Relaxed structures: P4/mmm TiAl(110) on Pm-3m K3OI(100)

9 cells of TiAl(110) on 5 of K3OI(100), with [001] along [012]; the film is strained by −1.2% and −3.5% in the plane and +2.6% along its normal. The learned potential PET-MAD placed the film on the substrate, for up to three pairs of terminations. DFT then relaxed up to 6 Å on each side of the interface, with the rest of the substrate held and the rest of the film rigid, and the same atoms of each slab alone.

The interface (54 Al, 20 I, 60 K, 20 O and 54 Ti atoms), relaxed in r2SCAN+rVV10:
208
Lattice="5.2581 10.5163 0 -10.5163 5.2581 0 0 0 46.08" pbc="T T F"
K -2.627 2.629 7.019
K -7.885 7.887 7.019
K -2.627 7.887 7.019
K 2.632 7.887 7.019
K -2.627 13.145 7.019
I -0.005 0.002 7.11
I -5.263 5.26 7.11
I -0.005 5.26 7.11
I -5.263 10.518 7.11
I -0.005 10.518 7.11
O -2.624 2.631 9.546
O -7.883 7.889 9.546
O -2.624 7.889 9.546
O 2.634 7.889 9.546
O -2.624 13.147 9.546
K -5.247 2.636 9.604
K 0.012 2.636 9.604
K -7.893 5.259 9.609
K -2.634 5.259 9.609
K 2.624 5.259 9.609
K -5.247 7.894 9.604
K 0.012 7.894 9.604
K -2.634 10.517 9.609
K 2.624 10.517 9.609
K -5.247 13.152 9.604
I 0 0 12.202
K -2.629 2.629 12.202
I -5.258 5.258 12.202
I 0 5.258 12.202
K -7.887 7.887 12.202
K -2.629 7.887 12.202
K 2.629 7.887 12.202
I -5.258 10.516 12.202
I 0 10.516 12.202
K -2.629 13.145 12.202
K -5.258 2.629 14.831
O -2.629 2.629 14.831
K 0 2.629 14.831
K -7.887 5.258 14.831
K -2.629 5.258 14.831
K 2.629 5.258 14.831
O -7.887 7.887 14.831
K -5.258 7.887 14.831
O -2.629 7.887 14.831
K 0 7.887 14.831
O 2.629 7.887 14.831
K -2.629 10.516 14.831
K 2.629 10.516 14.831
K -5.258 13.145 14.831
O -2.629 13.145 14.831
I 0 0 17.46
K -2.629 2.629 17.46
I -5.258 5.258 17.46
I 0 5.258 17.46
K -7.887 7.887 17.46
K -2.629 7.887 17.46
K 2.629 7.887 17.46
I -5.258 10.516 17.46
I 0 10.516 17.46
K -2.629 13.145 17.46
K -5.258 2.629 20.089
O -2.629 2.629 20.089
K 0 2.629 20.089
K -7.887 5.258 20.089
K -2.629 5.258 20.089
K 2.629 5.258 20.089
O -7.887 7.887 20.089
K -5.258 7.887 20.089
O -2.629 7.887 20.089
K 0 7.887 20.089
O 2.629 7.887 20.089
K -2.629 10.516 20.089
K 2.629 10.516 20.089
K -5.258 13.145 20.089
O -2.629 13.145 20.089
K -2.636 2.622 22.581
K -7.879 7.894 22.583
K -2.626 7.88 22.583
K 2.62 7.889 22.583
K -2.646 13.159 22.58
I -0.078 5.171 22.711
I -10.453 5.352 22.704
I -5.173 10.434 22.681
I -0.104 10.602 22.685
I -5.259 5.255 22.891
K -2.728 10.563 25.63
K 0.034 2.553 25.696
K -4.425 2.693 25.963
K -7.823 4.385 25.972
K -2.71 6.044 25.958
K -6.034 7.795 25.966
K 0.434 9.175 26.041
K -5.942 11.86 26.049
K 1.262 5.806 26.054
K 3.811 9.928 26.058
O -2.025 3.62 26.673
O -8.392 6.84 26.688
O -3.569 8.452 26.656
O -1.58 12.51 26.669
O 2.488 7.896 27.018
Ti -1.832 3.531 28.43
Ti -8.592 6.927 28.441
Ti -3.498 8.631 28.417
Ti -1.666 12.336 28.428
Al 2.666 7.851 28.81
Al -0.82 0.867 28.98
Al 0.901 4.33 28.987
Al -0.881 9.636 29.011
Al -4.303 11.338 28.973
Al -4.357 2.619 29.127
Al -7.811 4.356 29.133
Ti -5.215 5.228 29.101
Al -2.613 6.1 29.126
Ti -0.036 6.971 29.089
Al -6.068 7.832 29.13
Ti -6.954 10.409 29.09
Ti 1.769 10.555 29.087
Ti -5.139 14.008 29.079
Al -2.591 10.486 30.901
Al -2.573 1.766 30.971
Ti 0.039 2.598 31.012
Al -6.107 3.45 31.023
Al -0.863 5.189 30.974
Al -9.57 5.265 30.973
Ti 1.776 6.076 30.983
Al -4.326 7.005 31.023
Ti -1.713 7.869 31.035
Al -7.86 8.687 30.976
Al 0.917 8.735 30.952
Ti -5.205 9.618 31.032
Ti 3.562 9.637 30.977
Ti 0.029 11.358 31.037
Al -6.094 12.236 30.951
Ti -3.468 13.098 31.026
Ti -3.489 4.363 31.078
Ti -6.942 6.092 31.08
Al -0.832 0.854 33.021
Al -4.345 2.589 33.047
Ti -1.709 3.471 33.049
Al -7.853 4.343 33.044
Al 0.911 4.343 33.022
Al -2.583 6.111 33.047
Ti 0.054 6.987 33.033
Al -6.09 7.866 33.046
Al 2.67 7.856 33.006
Al -0.82 9.602 33.033
Ti -6.975 10.497 33.032
Ti 1.798 10.472 33.031
Al -4.359 11.371 33.03
Ti -5.23 13.987 33.031
Ti -5.218 5.227 33.083
Ti -8.727 6.983 33.05
Ti -3.451 8.762 33.059
Ti -1.729 12.211 33.058
Al -2.589 1.722 35.068
Ti 0.041 2.598 35.06
Al -6.095 3.475 35.068
Ti -3.465 4.351 35.06
Al -9.6 5.227 35.068
Al -0.837 5.227 35.068
Ti -6.97 6.104 35.06
Ti 1.793 6.104 35.06
Al -4.342 6.98 35.068
Ti -1.712 7.857 35.06
Al -7.848 8.733 35.068
Al 0.916 8.733 35.068
Ti -5.218 9.609 35.06
Ti 3.546 9.609 35.06
Al -2.589 10.486 35.068
Ti 0.041 11.362 35.06
Al -6.095 12.238 35.068
Ti -3.465 13.115 35.06
Al -0.836 0.846 37.123
Al -4.341 2.599 37.123
Ti -1.712 3.474 37.085
Al -7.846 4.352 37.123
Al 0.917 4.352 37.123
Ti -5.217 5.226 37.085
Al -2.588 6.104 37.123
Ti -8.722 6.979 37.085
Ti 0.041 6.979 37.085
Al -6.094 7.857 37.123
Al 2.67 7.857 37.123
Ti -3.464 8.732 37.085
Al -0.836 9.61 37.123
Ti -6.97 10.485 37.085
Ti 1.794 10.485 37.085
Al -4.341 11.362 37.123
Ti -1.712 12.237 37.085
Ti -5.217 13.99 37.085
Al -2.592 1.723 39.115
Ti 0.037 2.6 39.108
Al -6.098 3.475 39.115
Ti -3.469 4.352 39.108
Al -9.603 5.228 39.115
Al -0.84 5.228 39.115
Ti -6.974 6.105 39.108
Ti 1.79 6.105 39.108
Al -4.345 6.981 39.115
Ti -1.716 7.858 39.108
Al -7.851 8.733 39.115
Al 0.913 8.733 39.115
Ti -5.221 9.611 39.108
Ti 3.542 9.611 39.108
Al -2.593 10.486 39.115
Ti 0.037 11.363 39.108
Al -6.098 12.239 39.115
Ti -3.469 13.116 39.108

The strained slab of P4/mmm TiAl(110) alone (54 Al and 54 Ti atoms), relaxed in r2SCAN+rVV10:
108
Lattice="5.2581 10.5163 0 -10.5163 5.2581 0 0 0 24" pbc="T T F"
Al -0.841 0.846 6.945
Al -4.346 2.6 6.945
Ti -1.716 3.476 6.948
Al -7.852 4.351 6.945
Al 0.912 4.352 6.946
Ti -5.224 5.229 6.948
Al -2.594 6.104 6.945
Ti -8.729 6.981 6.948
Ti 0.035 6.981 6.948
Al -6.1 7.858 6.945
Al 2.664 7.858 6.945
Ti -3.471 8.734 6.948
Al -0.841 9.609 6.945
Ti -6.975 10.487 6.948
Ti 1.787 10.488 6.948
Al -4.346 11.363 6.945
Ti -1.716 12.239 6.948
Ti -5.224 13.992 6.948
Al -2.592 1.723 8.914
Al -6.098 3.475 8.914
Al -9.604 5.227 8.914
Al -0.84 5.227 8.914
Al -4.346 6.981 8.914
Al -7.85 8.733 8.914
Al 0.912 8.733 8.914
Al -2.592 10.486 8.914
Al -6.098 12.239 8.914
Ti 0.038 2.598 8.971
Ti -3.469 4.351 8.972
Ti -6.975 6.104 8.971
Ti 1.79 6.104 8.971
Ti -1.716 7.856 8.971
Ti -5.221 9.61 8.971
Ti 3.542 9.609 8.971
Ti 0.037 11.363 8.97
Ti -3.468 13.114 8.971
Al -0.839 0.845 10.978
Al -4.344 2.598 10.978
Ti -1.714 3.474 10.994
Al -7.849 4.351 10.978
Al 0.915 4.351 10.978
Ti -5.221 5.227 10.993
Al -2.591 6.103 10.979
Ti -8.726 6.979 10.993
Ti 0.038 6.98 10.993
Al -6.097 7.856 10.978
Al 2.667 7.856 10.978
Ti -3.468 8.732 10.993
Al -0.839 9.609 10.978
Ti -6.973 10.486 10.993
Ti 1.79 10.485 10.993
Al -4.343 11.361 10.978
Ti -1.715 12.238 10.993
Ti -5.22 13.99 10.994
Al -2.591 1.721 13.007
Ti 0.039 2.598 13
Al -6.096 3.474 13.007
Ti -3.466 4.35 13
Al -9.602 5.226 13.007
Al -0.838 5.226 13.007
Ti -6.972 6.103 13
Ti 1.792 6.103 13
Al -4.344 6.979 13.007
Ti -1.714 7.856 13
Al -7.849 8.732 13.007
Al 0.914 8.732 13.007
Ti -5.219 9.608 13
Ti 3.544 9.608 13
Al -2.591 10.485 13.007
Ti 0.039 11.361 13
Al -6.096 12.237 13.007
Ti -3.466 13.114 13
Ti -1.713 3.473 15.025
Ti -5.219 5.225 15.025
Ti -8.724 6.978 15.025
Ti 0.04 6.978 15.025
Ti -3.466 8.731 15.025
Ti -6.971 10.484 15.025
Ti 1.792 10.484 15.025
Ti -1.713 12.236 15.025
Ti -5.218 13.989 15.025
Al -0.837 0.845 15.063
Al -4.342 2.598 15.063
Al -7.848 4.351 15.063
Al 0.916 4.351 15.063
Al -2.59 6.103 15.063
Al -6.095 7.856 15.063
Al 2.668 7.856 15.063
Al -0.837 9.609 15.063
Al -4.342 11.362 15.063
Ti 0.035 2.599 17.047
Ti -3.47 4.351 17.047
Ti -6.975 6.104 17.047
Ti 1.788 6.104 17.047
Ti -1.717 7.857 17.047
Ti -5.223 9.61 17.047
Ti 3.541 9.61 17.047
Ti 0.035 11.362 17.047
Ti -3.47 13.115 17.047
Al -2.594 1.722 17.054
Al -6.099 3.475 17.054
Al -9.605 5.227 17.054
Al -0.841 5.227 17.054
Al -4.347 6.98 17.054
Al -7.852 8.733 17.054
Al 0.911 8.733 17.054
Al -2.594 10.485 17.054
Al -6.099 12.238 17.054

The interface (54 Al, 20 I, 60 K, 20 O and 54 Ti atoms), relaxed in r2SCAN+rVV10:
208
Lattice="5.2581 10.5163 0 -10.5163 5.2581 0 0 0 46.08" pbc="T T F"
K -5.253 2.63 7.117
K 0.005 2.63 7.117
K -7.885 5.262 7.113
K -2.627 5.262 7.113
K 2.631 5.262 7.113
K -5.253 7.888 7.117
K 0.005 7.888 7.117
K -2.627 10.52 7.113
K 2.631 10.52 7.113
K -5.253 13.146 7.117
O -2.63 2.628 7.249
O -7.889 7.886 7.249
O -2.63 7.886 7.249
O 2.628 7.886 7.249
O -2.63 13.144 7.249
K -2.636 2.627 9.825
I -5.26 5.254 9.756
I -0.002 5.254 9.756
K -7.894 7.885 9.825
K -2.636 7.885 9.825
K 2.623 7.885 9.825
I -5.26 10.512 9.756
I -0.002 10.512 9.756
I 5.256 10.513 9.756
K -2.636 13.143 9.825
K -5.258 2.629 12.434
O -2.629 2.629 12.434
K 0 2.629 12.434
K -7.887 5.258 12.434
K -2.629 5.258 12.434
K 2.629 5.258 12.434
O -7.887 7.887 12.434
K -5.258 7.887 12.434
O -2.629 7.887 12.434
K 0 7.887 12.434
O 2.629 7.887 12.434
K -2.629 10.516 12.434
K 2.629 10.516 12.434
K -5.258 13.145 12.434
O -2.629 13.145 12.434
I 0 0 15.063
K -2.629 2.629 15.063
I -5.258 5.258 15.063
I 0 5.258 15.063
K -7.887 7.887 15.063
K -2.629 7.887 15.063
K 2.629 7.887 15.063
I -5.258 10.516 15.063
I 0 10.516 15.063
K -2.629 13.145 15.063
K -5.258 2.629 17.692
O -2.629 2.629 17.692
K 0 2.629 17.692
K -7.887 5.258 17.692
K -2.629 5.258 17.692
K 2.629 5.258 17.692
O -7.887 7.887 17.692
K -5.258 7.887 17.692
O -2.629 7.887 17.692
K 0 7.887 17.692
O 2.629 7.887 17.692
K -2.629 10.516 17.692
K 2.629 10.516 17.692
K -5.258 13.145 17.692
O -2.629 13.145 17.692
I 0 0 20.321
K -2.629 2.629 20.321
I -5.258 5.258 20.321
I 0 5.258 20.321
K -7.887 7.887 20.321
K -2.629 7.887 20.321
K 2.629 7.887 20.321
I -5.258 10.516 20.321
I 0 10.516 20.321
K -2.629 13.145 20.321
O -2.648 2.613 22.932
K -0.005 2.628 22.944
K -2.606 5.24 22.898
K -7.91 5.282 22.897
O -7.877 7.909 22.945
K -5.245 7.924 22.912
O -2.624 7.877 22.935
K -2.657 10.526 22.938
K -0.024 13.118 22.896
O -2.653 13.169 22.925
K -0.01 7.851 22.983
O 2.615 7.889 23.007
K -7.848 10.524 23.008
K 2.568 10.514 22.987
K -5.272 13.215 22.986
I -5.241 5.256 25.196
I -0.128 0.16 25.53
K -2.702 2.65 25.474
K -7.847 7.836 25.486
K -2.668 7.837 25.477
I -0.217 10.398 25.522
K -2.6 13.219 25.463
I 0.11 5.067 25.588
K 2.612 7.897 25.553
I -5.114 10.712 25.574
Ti 0.641 4.484 28.732
Ti -4.62 11.412 28.749
Ti -1.041 0.892 28.779
Ti -1.041 9.734 28.776
Ti -4.604 2.695 28.932
Al -1.967 3.527 28.898
Ti -8.101 4.468 28.913
Al -5.476 5.319 28.928
Ti -2.845 6.169 28.918
Al -8.954 7.113 28.897
Al -0.225 7.112 28.883
Ti -6.321 7.944 28.944
Al -3.674 8.797 28.895
Al -7.255 10.57 28.891
Al 1.596 10.587 28.896
Al -1.99 12.352 28.899
Al -5.457 14.03 28.887
Ti 2.419 7.948 28.97
Al -0.203 2.694 30.803
Al 1.524 6.183 30.846
Al -1.945 7.962 30.84
Al -5.455 9.711 30.835
Al -0.211 11.447 30.836
Al -3.729 13.185 30.836
Ti -2.822 1.801 30.912
Ti -6.356 3.564 30.924
Al -3.712 4.431 30.874
Ti -9.848 5.317 30.877
Ti -1.082 5.32 30.876
Al -7.222 6.205 30.878
Ti -4.576 7.073 30.926
Ti -8.102 8.839 30.91
Ti 0.668 8.837 30.903
Al 3.317 9.706 30.856
Ti -2.834 10.574 30.873
Ti -6.343 12.311 30.906
Ti -1.076 0.936 32.926
Ti -4.591 2.68 32.926
Al -1.957 3.564 32.904
Ti -8.101 4.443 32.925
Ti 0.664 4.444 32.927
Al -5.466 5.318 32.92
Ti -2.831 6.19 32.926
Al -8.971 7.074 32.904
Al -0.209 7.073 32.904
Ti 2.421 7.946 32.922
Ti -6.338 7.958 32.927
Al -3.702 8.829 32.907
Ti -1.079 9.711 32.926
Al -7.223 10.578 32.914
Al 1.551 10.575 32.913
Ti -4.591 11.442 32.927
Al -1.969 12.323 32.906
Al -5.465 14.078 32.905
Ti -2.835 1.813 34.935
Al -0.207 2.689 34.942
Ti -6.341 3.565 34.935
Al -3.712 4.441 34.942
Ti -9.846 5.318 34.935
Ti -1.082 5.318 34.935
Al -7.218 6.194 34.942
Al 1.546 6.194 34.942
Ti -4.588 7.071 34.935
Al -1.96 7.947 34.942
Ti -8.093 8.823 34.935
Ti 0.67 8.823 34.935
Al -5.465 9.7 34.942
Al 3.298 9.7 34.942
Ti -2.835 10.576 34.935
Al -0.207 11.452 34.942
Ti -6.34 12.329 34.935
Al -3.712 13.205 34.942
Ti -1.082 0.935 36.959
Ti -4.587 2.688 36.959
Al -1.958 3.566 36.998
Ti -8.093 4.44 36.959
Ti 0.671 4.44 36.959
Al -5.464 5.318 36.998
Ti -2.835 6.193 36.959
Al -8.969 7.071 36.998
Al -0.206 7.071 36.998
Ti -6.34 7.946 36.959
Ti 2.424 7.946 36.959
Al -3.711 8.824 36.998
Ti -1.082 9.699 36.959
Al -7.217 10.576 36.998
Al 1.547 10.576 36.998
Ti -4.587 11.451 36.959
Al -1.959 12.329 36.998
Al -5.464 14.082 36.998
Ti -2.839 1.814 38.982
Al -0.21 2.689 38.989
Ti -6.344 3.567 38.982
Al -3.716 4.442 38.989
Ti -9.85 5.319 38.982
Ti -1.086 5.319 38.982
Al -7.221 6.195 38.989
Al 1.543 6.195 38.989
Ti -4.592 7.072 38.982
Al -1.963 7.948 38.989
Ti -8.097 8.825 38.982
Ti 0.667 8.825 38.982
Al -5.468 9.7 38.989
Al 3.295 9.7 38.989
Ti -2.839 10.577 38.982
Al -0.21 11.453 38.989
Ti -6.344 12.33 38.982
Al -3.715 13.206 38.989
